Relaxed structures from a DFT study of these cases:
- an O vacancy with added N near the interface of amorphous SiO2 on amorphous InGaZnO4 (model 2)
- an O vacancy near the interface of amorphous SiO2 on amorphous InGaZnO4 (model 2)

They can include metastable forms and reference structures, such as a clean host or a free molecule. Learned potentials proposed many of the starting structures, and made any amorphous part.

A periodic cell (Ga20In20NO149Si35Zn20, net moment 1 μB), relaxed in r2SCAN:
245
Lattice="11 0 0 0 11 0 0 0 26.7144" pbc="T T T"
In 8.407 5.792 0.113
O 3.51 9.044 0.148
In 10.985 9.032 0.079
Zn 9.041 1.176 0.192
O 7.016 1.438 0.176
O 7.298 3.936 0.535
Zn 10.757 3.487 0.624
O 6.703 6.905 0.749
O 6.797 9.483 0.913
Zn 5.917 0.186 1.03
O 9.743 10.56 1.002
Ga 2.548 10.514 1.117
Zn 2.647 7.553 1.239
O 9.721 7.813 1.304
Zn 2.358 2.541 1.732
O 3.944 6.239 1.696
O 4.231 0.038 1.803
O 1.433 9.172 1.811
O 9.567 2.423 1.884
O 1.035 4.077 2.026
O 9.07 5.337 2.123
O 1.62 0.846 2.159
In 8.477 9.23 2.279
Zn 10.683 6.562 2.384
Zn 10.545 0.718 2.474
In 7.887 3.436 2.606
In 5.706 6.655 2.599
O 3.557 3.33 2.938
O 1.471 6.833 2.944
In 2.816 5.231 3.189
O 6.591 1.988 3.359
O 7.451 7.639 3.463
Ga 4.555 10.253 3.476
O 6.737 5.062 3.649
Ga 1.618 8.582 3.644
O 8.929 10.807 3.557
O 3.522 8.749 3.709
In 0.016 3.579 3.764
O 6.358 10.187 3.757
Ga 8.473 5.986 3.861
Zn 4.808 2.393 4.02
Zn 1.911 0.819 4.273
O 0.163 1.625 4.279
Ga 7.349 0.666 4.442
O 9.132 4.084 4.431
O 4.421 6.25 4.42
O 10.044 6.758 4.446
O 3.849 0.623 4.492
O 0.908 10.004 4.622
O 1.519 4.622 5.068
Zn 6.872 8.679 5.12
Zn 10.073 0.088 5.168
Ga 5.711 5.135 5.335
Ga 3.707 7.708 5.459
O 1.782 7.767 5.549
O 4.546 3.637 5.593
O 8.621 1.347 5.655
O 5.017 9.011 5.963
Ga 2.743 3.61 6.13
In 0.236 6.316 6.12
O 6.64 6.727 6.123
O 8.292 9.571 6.108
O 6.164 0.959 6.232
O 2.362 1.788 6.298
In 9.027 3.245 6.427
O 7.023 4.219 6.413
In 4.284 0.078 6.515
Ga 1.077 9.468 6.467
O 10.974 10.96 6.94
O 3.972 6.667 7.034
O 9.539 5.303 7.138
Zn 7.847 0.383 7.294
Zn 6.139 2.68 7.268
Ga 7.72 5.788 7.326
O 2.679 9.876 7.263
Ga 0.88 1.474 7.419
O 10.88 3.011 7.429
O 10.855 8.311 7.444
Zn 5.562 7.746 7.489
Ga 9.037 8.832 7.581
O 2.793 4.108 7.892
O 8.031 2.265 8.137
O 1.058 6.09 8.18
Ga 2.96 5.944 8.36
O 8.186 7.398 8.359
O 4.412 0.612 8.587
Zn 10.996 4.499 8.679
O 8.361 10.121 8.789
Zn 3.327 2.496 8.858
O 5.39 3.057 9.002
O 1.656 1.421 9.094
O 7.176 5.238 9.072
O 5.406 8.729 9.056
Ga 0.649 7.808 9.222
In 3.53 9.707 9.171
O 2.562 7.742 9.547
Ga 8.589 2.695 9.815
O 4.146 5.741 9.815
Ga 8.701 6.167 9.814
Ga 5.638 4.638 9.919
O 0.486 9.565 10.034
Zn 9.823 10.571 10.018
O 9.949 1.503 10.178
O 9.48 4.378 10.154
O 10.319 7.056 10.235
In 7.028 8.947 10.295
In 5.262 1.335 10.426
Ga 0.683 1.991 10.52
O 3.673 2.632 10.841
O 1.035 3.811 10.831
O 7.34 2.152 11.102
Ga 3.686 7.08 11.126
O 3.486 10.588 11.057
O 7.872 7.121 11.178
O 6.088 10.62 11.313
O 8.724 9.738 11.524
Ga 2.735 3.914 11.654
In 1.56 10.113 11.733
O 5.893 4.737 11.752
Zn 10.572 4.676 11.908
O 5.291 7.86 11.866
O 0.907 1.099 12.1
O 2.972 5.685 12.237
In 9.655 7.945 12.241
O 2.697 8.265 12.276
In 7.63 0.399 12.436
Zn 6.918 3.389 12.67
In 6.682 6.413 12.767
In 4.393 9.643 12.756
O 10.771 6.3 12.853
Zn 1.46 7.041 13.165
O 0.297 9.065 13.295
O 2.606 3.41 13.427
O 6.182 1.836 13.486
O 8.082 4.737 13.522
O 10.345 3.465 13.604
O 8.987 0.735 13.848
O 8.159 7.584 13.827
O 2.441 10.491 13.795
In 0.958 2.102 13.888
O 5.603 10.473 14.193
In 3.469 5.077 14.258
O 5.285 6.215 14.413
Si 1.136 9.855 14.477
Si 9.178 4.102 14.567
Si 5.616 0.989 14.758
O 0.171 0.071 14.997
O 2.17 6.499 15.077
Si 9.528 10.992 15.142
O 4.162 1.534 15.243
O 8.963 9.506 15.333
O 8.302 3.039 15.43
Si 8.167 8.114 15.354
O 4.027 8.238 15.602
O 1.643 2.475 15.736
O 9.86 5.024 15.739
Si 5.3 7.239 15.705
O 1.434 8.913 15.75
O 6.602 8.15 15.804
O 6.606 1.152 16.048
Si 2.522 7.766 16.044
Si 3.169 2.418 16.14
O 3.883 3.991 16.156
O 9.199 0.799 16.495
Si 7.991 1.867 16.491
O 8.873 7.245 16.5
O 5.09 6.232 16.959
Si 9.409 5.843 17.067
Si 4.657 4.75 17.428
O 2.558 7.516 17.626
O 3.176 1.97 17.681
O 5.931 3.902 17.853
O 8.252 5.076 17.901
O 7.982 2.431 18.004
O 10.576 6.176 18.141
O 0.762 0.789 18.407
Si 7.412 3.845 18.513
O 3.648 4.828 18.661
Si 2.029 1.78 18.795
Si 2.587 7.921 19.192
O 9.874 9.78 19.246
O 1.399 3.184 19.287
O 3.005 9.458 19.453
Si 10.868 0.053 19.558
Si 10.862 6.557 19.698
O 1.138 7.54 19.773
O 2.901 1.086 19.975
O 3.662 7.046 20.006
O 7.378 3.885 20.122
Si 3.808 5.455 20.157
O 9.94 1.135 20.355
O 9.685 7.426 20.412
O 0.124 5.162 20.497
Si 2.572 10.605 20.526
Si 9.291 8.988 20.588
O 0.973 10.506 20.625
Si 1.258 4.014 20.671
O 5.26 5.233 20.754
O 2.655 4.758 21.038
O 7.701 9.05 20.957
Si 6.508 4.441 21.376
Si 9.406 0.574 21.79
O 0.971 2.929 21.833
O 9.832 9.964 21.824
O 7.784 0.532 21.892
O 3.209 10.484 21.976
O 5.908 3.22 22.245
Si 7.251 10.007 22.223
O 7.359 5.458 22.265
O 5.66 9.873 22.325
O 10.062 1.478 22.949
Si 4.41 10.607 23.027
Si 0.464 2.252 23.194
O 4.887 1.1 23.405
O 9.634 4.976 23.426
O 8.821 7.393 23.376
Si 8.27 5.867 23.536
Si 5.35 2.623 23.62
O 7.859 9.726 23.707
O 1.452 1.223 23.99
O 4.013 3.391 24.186
O 0.392 3.401 24.324
O 0.978 5.93 24.285
Si 8.876 8.656 24.391
O 3.882 9.906 24.373
Si 10.772 4.874 24.543
O 6.511 2.797 24.753
O 3.222 7.338 24.807
O 10.319 9.15 24.848
O 7.565 5.627 24.939
Si 2.073 6.354 25.404
Si 3.997 8.654 25.379
O 5.581 8.326 25.46
Si 1.285 1.267 25.619
Si 3.524 3.53 25.722
O 8.157 8.184 25.797
O 2.789 4.95 25.936
O 10.242 4.939 26.09
N 10.758 1.853 26.186
O 2.466 2.337 26.226
O 1.549 10.818 26.268
Si 6.42 2.9 26.376
O 1.3 7.137 26.587
Si 6.735 8.253 26.557
O 4.821 3.192 26.673

A periodic cell (Ga20In20NO149Si35Zn20, net moment 1 μB), relaxed in r2SCAN:
245
Lattice="11 0 0 0 11 0 0 0 26.7144" pbc="T T T"
O 6.688 1.413 0.132
In 8.404 5.719 0.145
O 3.508 9.044 0.099
In 10.969 8.837 0.2
O 7.409 3.84 0.51
Zn 10.707 3.409 0.592
O 6.686 6.819 0.733
Zn 5.782 0.096 0.945
O 6.67 9.382 0.948
O 9.794 10.466 0.924
Ga 2.522 10.53 1.094
Zn 2.684 7.557 1.219
O 9.629 7.725 1.332
Zn 2.353 2.561 1.714
O 3.921 6.215 1.687
O 1.446 9.161 1.782
O 4.163 10.978 1.848
O 1.067 4.101 1.976
O 1.548 0.87 2.085
O 9.746 2.538 2.062
O 9.047 5.297 2.151
Zn 10.451 0.726 2.347
In 8.378 9.21 2.284
Zn 10.631 6.505 2.466
In 7.901 3.37 2.584
In 5.686 6.599 2.603
O 3.571 3.312 2.921
O 1.442 6.832 2.899
In 2.776 5.203 3.176
O 6.602 1.982 3.395
O 7.421 7.596 3.463
Ga 4.559 10.206 3.502
O 8.947 10.806 3.484
O 6.715 5.013 3.644
Ga 1.619 8.547 3.644
In 10.977 3.518 3.681
O 3.519 8.7 3.692
O 6.374 10.159 3.749
Ga 8.441 5.927 3.898
Zn 4.809 2.376 4.012
Zn 1.912 0.784 4.183
Ga 7.345 0.642 4.445
O 0.226 1.625 4.361
O 4.402 6.211 4.416
O 3.83 0.599 4.477
O 9.129 4.083 4.46
O 10.009 6.751 4.46
O 0.911 9.977 4.596
O 1.516 4.601 5.049
Zn 10.111 0.105 5.115
Zn 6.857 8.641 5.128
Ga 5.701 5.1 5.332
O 1.775 7.738 5.535
Ga 3.703 7.679 5.453
O 8.63 1.31 5.639
O 4.543 3.607 5.596
O 4.999 9.003 5.94
Ga 2.736 3.597 6.126
In 0.235 6.278 6.109
O 6.633 6.701 6.114
O 8.282 9.55 6.085
O 6.156 0.936 6.228
O 2.433 1.768 6.376
In 9.044 3.218 6.419
O 7.024 4.2 6.412
In 4.242 0.11 6.515
Ga 1.075 9.453 6.453
O 10.979 10.945 6.921
O 3.974 6.663 7.037
O 9.544 5.282 7.147
Zn 7.845 0.362 7.278
Zn 6.14 2.662 7.262
Ga 7.718 5.764 7.319
O 2.674 9.855 7.259
Ga 0.893 1.451 7.413
O 10.892 2.99 7.435
O 10.856 8.3 7.435
Zn 5.561 7.747 7.478
Ga 9.039 8.817 7.556
O 2.787 4.11 7.889
O 8.038 2.248 8.124
O 1.06 6.09 8.179
O 8.186 7.384 8.335
Ga 2.961 5.938 8.36
O 4.411 0.606 8.591
Zn 0.001 4.492 8.668
Zn 3.314 2.486 8.843
O 8.37 10.107 8.772
O 5.389 3.053 8.994
O 5.413 8.729 9.048
O 1.646 1.403 9.106
O 7.176 5.229 9.071
Ga 0.651 7.808 9.212
In 3.535 9.704 9.165
O 2.564 7.746 9.55
Ga 8.591 2.703 9.799
O 4.144 5.742 9.818
Ga 8.701 6.172 9.798
Ga 5.633 4.634 9.914
O 0.49 9.562 10.035
Zn 9.835 10.577 9.99
O 9.484 4.384 10.145
O 9.941 1.507 10.191
O 10.319 7.06 10.225
In 7.032 8.965 10.285
In 5.255 1.34 10.423
Ga 0.677 2 10.52
O 3.671 2.643 10.831
O 1.039 3.82 10.829
O 7.339 2.174 11.087
Ga 3.688 7.095 11.122
O 3.501 10.595 11.054
O 7.876 7.139 11.159
O 6.102 10.636 11.316
O 8.735 9.758 11.511
Ga 2.741 3.929 11.646
O 5.89 4.751 11.749
In 1.571 10.132 11.724
Zn 10.58 4.7 11.891
O 5.293 7.876 11.862
O 0.915 1.116 12.103
O 2.968 5.702 12.233
In 9.665 7.965 12.217
O 2.705 8.284 12.281
In 7.662 0.43 12.41
Zn 6.931 3.409 12.657
In 6.69 6.432 12.748
O 10.776 6.321 12.845
In 4.406 9.663 12.759
Zn 1.463 7.063 13.162
O 0.3 9.091 13.29
O 2.627 3.428 13.425
O 6.208 1.854 13.48
O 8.101 4.764 13.497
O 10.368 3.493 13.6
O 9.003 0.8 13.834
O 8.164 7.62 13.805
O 2.448 10.517 13.792
In 0.978 2.126 13.886
In 3.48 5.104 14.247
O 5.611 10.496 14.204
O 5.298 6.237 14.403
Si 9.198 4.142 14.548
Si 1.139 9.883 14.468
Si 5.641 1.016 14.755
O 0.177 0.101 14.993
Si 9.533 0.048 15.126
O 2.184 6.522 15.083
O 4.186 1.568 15.235
Si 8.173 8.165 15.323
O 8.937 9.573 15.303
O 8.317 3.098 15.433
O 4.039 8.27 15.576
O 1.668 2.499 15.739
O 9.884 5.082 15.706
Si 5.312 7.27 15.686
O 1.439 8.94 15.742
O 6.615 8.178 15.793
Si 2.537 7.802 16.032
O 6.626 1.201 16.051
Si 3.197 2.449 16.134
O 3.906 4.023 16.157
O 9.216 0.854 16.486
Si 8.008 1.924 16.491
O 8.913 7.317 16.466
O 5.1 6.275 16.949
Si 9.434 5.908 17.025
Si 4.675 4.794 17.422
O 2.589 7.58 17.62
O 3.215 1.995 17.677
O 5.951 3.959 17.868
O 8.269 5.149 17.853
O 8.007 2.5 18.006
O 10.597 6.238 18.108
O 0.784 0.844 18.395
Si 7.445 3.926 18.499
O 3.67 4.884 18.659
Si 2.056 1.831 18.78
O 1.43 3.25 19.238
Si 2.602 7.987 19.183
O 9.885 9.845 19.229
Si 10.889 0.108 19.538
O 3.028 9.521 19.464
Si 10.877 6.623 19.661
O 1.139 7.622 19.748
O 2.899 1.145 19.989
O 3.658 7.106 20.011
O 7.443 4.031 20.11
Si 3.83 5.517 20.149
O 9.975 1.184 20.361
O 9.688 7.479 20.384
O 0.152 5.231 20.459
Si 2.575 10.66 20.535
Si 1.282 4.079 20.62
Si 9.303 9.041 20.559
O 0.976 10.546 20.612
O 5.286 5.322 20.749
O 7.707 9.129 20.902
O 2.678 4.804 21.024
Si 6.566 4.577 21.364
Si 9.464 0.605 21.792
O 0.96 2.981 21.76
O 9.841 9.984 21.826
O 7.844 0.606 21.904
O 3.165 10.54 22.009
Si 7.228 10.098 22.141
O 6.013 3.334 22.229
O 5.636 10.038 22.167
O 7.381 5.64 22.254
O 10.171 1.449 22.975
Si 4.426 10.728 22.984
Si 0.547 2.308 23.145
O 4.877 1.235 23.319
O 9.603 4.99 23.415
O 8.966 7.471 23.475
Si 5.4 2.737 23.584
Si 8.3 5.959 23.55
O 7.726 9.737 23.653
O 1.628 1.347 23.902
O 4.073 3.544 24.121
O 0.892 6.028 24.232
O 0.44 3.465 24.261
Si 8.763 8.767 24.418
O 4.045 10.009 24.37
Si 10.756 4.9 24.521
O 3.108 7.511 24.649
O 6.538 2.862 24.731
O 7.584 5.731 24.945
O 10.083 9.56 24.976
Si 2.036 6.473 25.285
Si 3.996 8.707 25.321
O 5.531 8.203 25.439
Si 1.523 1.384 25.536
Si 3.601 3.733 25.659
O 2.801 5.121 25.814
O 8.095 8.266 25.812
Zn 9.812 0.311 25.926
N 10.931 1.847 26.076
O 10.255 4.917 26.075
O 2.588 2.501 26.171
O 1.751 10.93 26.16
Si 6.394 2.905 26.364
O 1.288 7.206 26.524
O 4.877 3.517 26.626
Si 6.665 8.175 26.565

A periodic cell (Ga20In20NO149Si35Zn20, charge +1), relaxed in r2SCAN:
245
Lattice="11 0 0 0 11 0 0 0 26.7144" pbc="T T T"
O 6.669 1.385 0.142
In 8.356 5.662 0.13
O 3.487 9.049 0.106
In 10.954 8.854 0.23
O 7.415 3.794 0.521
Zn 10.718 3.406 0.605
O 6.676 6.793 0.747
Zn 5.757 0.055 0.913
O 9.835 10.562 0.896
O 6.668 9.358 0.962
Ga 2.521 10.535 1.122
Zn 2.659 7.559 1.22
O 9.629 7.828 1.433
Zn 2.383 2.566 1.73
O 3.9 6.224 1.693
O 1.439 9.173 1.799
O 4.169 10.964 1.865
O 1.08 4.09 1.983
O 1.574 0.886 2.116
O 9.749 2.553 2.059
O 9.036 5.324 2.144
Zn 10.483 0.753 2.372
In 8.315 9.215 2.356
Zn 10.601 6.534 2.499
In 7.899 3.354 2.596
In 5.668 6.577 2.611
O 3.582 3.324 2.949
O 1.424 6.84 2.901
In 2.757 5.208 3.178
O 6.61 1.976 3.433
O 7.389 7.575 3.492
Ga 4.569 10.189 3.511
O 8.96 10.823 3.491
O 6.703 4.993 3.646
In 10.979 3.525 3.687
Ga 1.609 8.552 3.657
O 3.51 8.697 3.713
O 6.392 10.136 3.76
Ga 8.422 5.914 3.905
Zn 4.811 2.369 4.027
Zn 1.924 0.819 4.27
O 0.191 1.603 4.326
O 4.388 6.193 4.425
O 3.856 0.58 4.502
Ga 7.328 0.632 4.484
O 9.118 4.063 4.454
O 9.985 6.733 4.485
O 0.894 9.979 4.618
O 1.502 4.597 5.048
Zn 10.114 0.065 5.118
Zn 6.855 8.607 5.168
Ga 5.69 5.081 5.339
O 1.762 7.733 5.54
Ga 3.692 7.662 5.461
O 4.543 3.583 5.627
O 8.658 1.274 5.666
O 5.001 8.981 5.952
Ga 2.723 3.589 6.121
In 0.218 6.271 6.132
O 6.611 6.677 6.13
O 8.301 9.527 6.082
O 6.19 0.91 6.232
O 2.369 1.759 6.3
In 9.041 3.219 6.427
O 7.025 4.179 6.408
In 4.28 0.053 6.527
Ga 1.071 9.436 6.472
O 10.969 10.937 6.921
O 3.955 6.644 7.041
O 9.531 5.269 7.151
Zn 7.871 0.347 7.315
Zn 6.129 2.652 7.263
Ga 7.709 5.747 7.329
O 2.672 9.849 7.264
Ga 0.88 1.448 7.413
O 10.876 2.982 7.446
O 10.852 8.286 7.447
Zn 5.541 7.711 7.506
Ga 9.032 8.794 7.572
O 2.773 4.084 7.887
O 8.013 2.237 8.127
O 1.05 6.068 8.188
O 8.169 7.365 8.341
Ga 2.947 5.918 8.368
O 4.408 0.602 8.583
Zn 0.01 4.468 8.707
O 8.365 10.086 8.78
Zn 3.326 2.479 8.85
O 5.376 3.04 8.993
O 5.403 8.738 9.044
O 1.659 1.403 9.089
O 7.167 5.204 9.074
Ga 0.646 7.795 9.229
In 3.515 9.694 9.18
O 2.557 7.728 9.552
Ga 8.582 2.679 9.813
O 4.138 5.725 9.817
Ga 8.692 6.149 9.809
Ga 5.627 4.62 9.927
O 0.491 9.556 10.035
Zn 9.819 10.551 10.022
O 9.946 1.487 10.155
O 9.472 4.361 10.154
O 10.304 7.05 10.225
In 7.007 8.93 10.313
In 5.245 1.311 10.444
Ga 0.677 1.981 10.511
O 3.675 2.642 10.827
O 1.032 3.808 10.806
O 7.327 2.14 11.09
Ga 3.683 7.077 11.131
O 3.493 10.595 11.059
O 7.865 7.109 11.168
O 6.086 10.609 11.327
O 8.716 9.732 11.523
Ga 2.727 3.921 11.646
In 1.562 10.117 11.735
O 5.884 4.727 11.755
Zn 10.57 4.671 11.905
O 5.293 7.861 11.856
O 0.909 1.105 12.095
O 2.963 5.688 12.237
In 9.653 7.941 12.233
O 2.704 8.273 12.281
In 7.627 0.394 12.447
Zn 6.927 3.385 12.666
O 10.779 6.303 12.836
In 6.683 6.405 12.764
In 4.392 9.643 12.774
Zn 1.459 7.052 13.177
O 0.296 9.069 13.294
O 2.613 3.407 13.416
O 6.179 1.841 13.483
O 8.099 4.742 13.49
O 10.363 3.475 13.601
O 9 0.789 13.83
O 8.157 7.594 13.812
O 2.437 10.503 13.793
In 0.968 2.103 13.891
O 5.613 10.484 14.202
In 3.466 5.078 14.259
O 5.284 6.216 14.405
Si 1.13 9.865 14.475
Si 9.192 4.124 14.551
Si 5.624 1.003 14.767
O 0.167 0.086 14.99
Si 9.522 0.034 15.127
O 2.174 6.508 15.084
O 4.169 1.542 15.256
Si 8.165 8.147 15.33
O 8.922 9.559 15.29
O 8.309 3.079 15.429
O 4.031 8.253 15.573
O 1.657 2.486 15.739
O 9.873 5.069 15.704
Si 5.302 7.249 15.69
O 1.433 8.925 15.747
O 6.607 8.154 15.794
Si 2.531 7.786 16.037
O 6.618 1.188 16.052
Si 3.18 2.43 16.152
O 3.89 4.004 16.166
O 9.206 0.837 16.486
Si 8.001 1.909 16.495
O 8.916 7.309 16.471
Si 9.424 5.893 17.027
O 5.085 6.255 16.952
Si 4.661 4.776 17.432
O 2.587 7.564 17.624
O 3.188 1.992 17.698
O 8.248 5.138 17.843
O 5.936 3.938 17.873
O 8.002 2.489 18.006
O 10.586 6.209 18.113
O 0.766 0.834 18.413
Si 7.433 3.912 18.497
O 3.658 4.868 18.671
Si 2.037 1.819 18.807
Si 2.59 7.974 19.187
O 9.862 9.838 19.241
O 1.406 3.228 19.287
O 3.019 9.507 19.471
Si 10.875 0.092 19.552
Si 10.864 6.613 19.661
O 1.12 7.619 19.741
O 2.883 1.129 20.012
O 3.639 7.091 20.023
O 7.436 4.018 20.108
Si 3.822 5.505 20.16
O 9.971 1.166 20.394
O 9.667 7.46 20.381
O 0.145 5.234 20.48
Si 2.562 10.639 20.546
Si 9.283 9.02 20.562
O 0.963 10.522 20.623
Si 1.27 4.083 20.65
O 5.28 5.315 20.757
O 7.689 9.113 20.914
O 2.676 4.791 21.045
Si 6.564 4.568 21.361
Si 9.46 0.566 21.813
O 0.929 3.024 21.829
O 9.829 9.946 21.84
O 7.843 0.58 21.945
O 3.147 10.518 22.024
O 6.016 3.332 22.24
O 7.395 5.63 22.243
O 5.623 10.033 22.184
Si 7.215 10.074 22.158
O 10.187 1.383 23.009
Si 4.41 10.724 22.991
Si 0.539 2.27 23.169
O 4.847 1.238 23.323
O 9.599 4.952 23.436
Si 8.299 5.935 23.547
O 8.988 7.439 23.504
Si 5.393 2.732 23.587
O 7.703 9.688 23.67
O 1.665 1.35 23.91
O 4.079 3.557 24.138
O 0.905 5.956 24.248
O 0.373 3.385 24.348
Si 8.755 8.738 24.433
O 4.039 10.008 24.387
Si 10.737 4.871 24.553
O 6.53 2.835 24.74
O 3.094 7.503 24.665
O 7.56 5.7 24.932
O 10.065 9.558 24.995
Si 2.027 6.461 25.302
Si 3.986 8.703 25.329
Si 1.562 1.394 25.542
O 5.521 8.196 25.464
Si 3.619 3.747 25.675
O 8.103 8.222 25.834
Zn 9.873 0.327 25.877
O 2.806 5.125 25.852
N 10.953 1.873 26.032
O 10.24 4.912 26.105
O 2.609 2.506 26.189
O 1.742 10.941 26.183
Si 6.387 2.874 26.37
O 1.256 7.208 26.522
O 4.888 3.521 26.647
Si 6.665 8.151 26.578

A periodic cell (Ga20In20NO149Si35Zn20, charge +1), relaxed in r2SCAN:
245
Lattice="11 0 0 0 11 0 0 0 26.7144" pbc="T T T"
Zn 9.122 1.236 0.137
O 7.09 1.42 0.14
In 8.384 5.844 0.143
O 3.425 9.036 0.088
In 10.968 9.029 0.059
O 7.41 3.917 0.501
O 6.67 6.922 0.739
Zn 10.779 3.612 0.756
O 6.805 9.504 0.873
O 9.79 10.614 0.919
Zn 5.949 0.226 1.026
Ga 2.552 10.513 1.101
Zn 2.609 7.544 1.211
O 9.7 7.835 1.291
O 9.601 2.395 1.747
O 3.95 6.293 1.705
O 4.253 0.012 1.765
O 1.411 9.178 1.774
Zn 2.421 2.533 1.852
O 1.65 0.848 2.146
O 1.088 4.066 2.118
O 9.095 5.345 2.121
In 8.464 9.272 2.253
Zn 10.665 6.619 2.424
Zn 10.576 0.732 2.463
In 7.951 3.428 2.591
In 5.712 6.683 2.616
O 3.666 3.397 2.922
O 1.474 6.856 2.922
In 2.849 5.271 3.201
O 6.634 1.995 3.326
O 7.475 7.654 3.447
Ga 4.579 10.268 3.461
O 8.962 10.838 3.511
O 6.759 5.071 3.639
Ga 1.635 8.6 3.633
O 3.531 8.774 3.699
O 6.389 10.203 3.724
In 0.105 3.625 3.907
Ga 8.476 5.986 3.866
Zn 4.862 2.414 4.035
O 0.179 1.632 4.243
Zn 1.929 0.821 4.317
Ga 7.369 0.68 4.438
O 9.155 4.055 4.404
O 4.443 6.273 4.426
O 10.057 6.737 4.449
O 3.882 0.645 4.476
O 0.92 10.02 4.606
O 1.588 4.669 5.092
Zn 6.904 8.688 5.114
Zn 10.081 0.078 5.159
Ga 5.737 5.152 5.334
Ga 3.72 7.734 5.464
O 1.793 7.786 5.534
O 8.647 1.35 5.646
O 4.583 3.649 5.604
O 5.05 9.027 5.942
O 6.662 6.74 6.112
O 8.34 9.582 6.077
O 6.19 0.979 6.208
Ga 2.79 3.63 6.155
In 0.238 6.365 6.159
O 2.365 1.812 6.264
In 9.03 3.253 6.434
O 7.047 4.232 6.406
In 4.322 0.082 6.509
Ga 1.098 9.485 6.463
O 0.001 10.977 6.922
O 3.983 6.692 7.032
O 9.551 5.314 7.116
O 2.711 9.881 7.24
Zn 7.868 0.404 7.297
Zn 6.15 2.7 7.274
Ga 7.738 5.803 7.324
Ga 0.895 1.494 7.41
O 10.909 3.041 7.39
O 10.871 8.325 7.435
Zn 5.583 7.758 7.487
Ga 9.047 8.849 7.577
O 2.815 4.129 7.907
O 8.039 2.279 8.135
O 1.066 6.1 8.189
O 8.2 7.41 8.348
Ga 2.973 5.975 8.368
O 4.429 0.626 8.576
Zn 0.022 4.495 8.694
O 8.367 10.135 8.776
Zn 3.343 2.514 8.873
O 5.4 3.07 9.005
O 5.421 8.753 9.043
O 1.672 1.441 9.078
O 7.183 5.253 9.063
Ga 0.656 7.825 9.234
In 3.539 9.721 9.167
O 2.569 7.757 9.539
Ga 8.591 2.701 9.824
O 4.165 5.769 9.811
Ga 8.706 6.178 9.817
Ga 5.647 4.655 9.919
O 0.49 9.583 10.025
Zn 9.817 10.58 10.03
O 9.962 1.514 10.146
O 9.487 4.386 10.142
O 10.318 7.075 10.232
In 7.021 8.951 10.311
In 5.267 1.342 10.432
Ga 0.693 1.993 10.511
O 3.68 2.639 10.847
O 1.041 3.818 10.812
O 7.342 2.151 11.108
Ga 3.695 7.088 11.134
O 3.485 10.598 11.051
O 7.871 7.125 11.179
O 6.081 10.626 11.325
O 8.718 9.745 11.525
Ga 2.735 3.919 11.658
O 5.889 4.746 11.75
In 1.561 10.115 11.733
Zn 10.575 4.677 11.902
O 5.298 7.872 11.87
O 0.906 1.102 12.088
O 2.976 5.689 12.235
In 9.649 7.95 12.249
O 2.699 8.271 12.272
In 7.612 0.401 12.46
Zn 6.895 3.389 12.675
O 10.77 6.302 12.843
In 6.68 6.414 12.775
In 4.388 9.654 12.76
Zn 1.456 7.049 13.165
O 0.302 9.06 13.3
O 2.599 3.414 13.429
O 6.146 1.844 13.497
O 8.075 4.737 13.501
O 10.338 3.458 13.578
O 8.99 0.745 13.844
O 8.153 7.588 13.831
O 2.438 10.498 13.792
In 0.952 2.1 13.879
O 5.581 10.483 14.21
In 3.464 5.083 14.26
O 5.287 6.205 14.433
Si 9.17 4.095 14.541
Si 1.137 9.857 14.481
Si 5.593 0.999 14.779
O 0.167 0.07 14.994
O 2.165 6.51 15.069
Si 9.525 10.999 15.14
O 4.149 1.543 15.307
O 8.942 9.52 15.329
O 8.291 3.036 15.406
Si 8.169 8.117 15.359
O 4.032 8.236 15.614
O 1.614 2.468 15.734
O 9.853 5.017 15.709
Si 5.299 7.229 15.726
O 6.612 8.124 15.833
O 1.443 8.925 15.76
Si 2.524 7.768 16.044
O 6.606 1.151 16.052
Si 3.132 2.44 16.166
O 3.835 4.015 16.176
O 9.202 0.81 16.492
Si 7.99 1.872 16.48
O 8.919 7.261 16.49
Si 9.408 5.833 17.034
O 5.058 6.235 16.988
Si 4.623 4.753 17.45
O 2.553 7.494 17.626
O 3.106 2.064 17.73
O 5.904 3.896 17.837
O 8.221 5.098 17.858
O 7.984 2.451 17.988
O 10.591 6.108 18.11
O 0.735 0.805 18.406
Si 7.393 3.862 18.477
O 3.639 4.804 18.713
Si 1.986 1.792 18.847
Si 2.559 7.904 19.188
O 9.83 9.782 19.192
Si 10.841 0.034 19.528
O 1.314 3.122 19.479
O 2.998 9.436 19.454
Si 10.834 6.556 19.65
O 1.083 7.57 19.738
O 2.884 1.062 19.983
O 3.595 7.022 20.047
O 7.357 3.912 20.087
Si 3.784 5.438 20.206
O 9.604 7.394 20.305
O 9.924 1.103 20.367
O 0.102 5.215 20.53
Si 9.225 8.949 20.497
Si 2.547 10.579 20.515
O 0.944 10.48 20.597
Si 1.202 4.064 20.781
O 5.236 5.242 20.824
O 7.637 9.02 20.887
O 2.638 4.738 21.108
Si 6.508 4.426 21.364
Si 9.376 0.464 21.755
O 9.791 9.865 21.762
O 7.761 0.474 21.876
O 3.161 10.483 21.98
O 0.793 3.162 22.088
O 5.936 3.177 22.217
Si 7.204 9.949 22.176
O 7.408 5.394 22.266
O 5.614 9.85 22.296
O 10.085 1.258 22.969
Si 4.381 10.601 23.009
Si 0.372 2.153 23.231
O 4.88 1.087 23.405
O 8.873 7.328 23.371
O 9.694 4.923 23.456
Si 8.303 5.813 23.536
Si 5.398 2.598 23.607
O 7.825 9.637 23.65
O 1.563 1.356 23.975
O 4.103 3.413 24.21
O 1.107 5.559 24.339
O 3.845 9.894 24.349
Si 8.865 8.612 24.361
O 10.907 3.085 24.61
O 6.584 2.76 24.719
Si 10.721 4.809 24.66
O 3.199 7.303 24.754
O 10.299 9.132 24.827
O 7.613 5.574 24.943
Si 3.956 8.633 25.34
Si 2.133 6.265 25.415
O 5.542 8.322 25.453
Si 1.432 1.355 25.61
Si 3.667 3.55 25.759
O 8.128 8.15 25.764
N 10.886 2.194 25.893
O 2.95 4.964 26.027
O 2.592 2.365 26.236
O 10.244 5.007 26.176
Si 6.527 2.885 26.344
O 1.512 10.918 26.275
O 1.288 7.073 26.526
Si 6.71 8.264 26.536
O 4.948 3.186 26.693
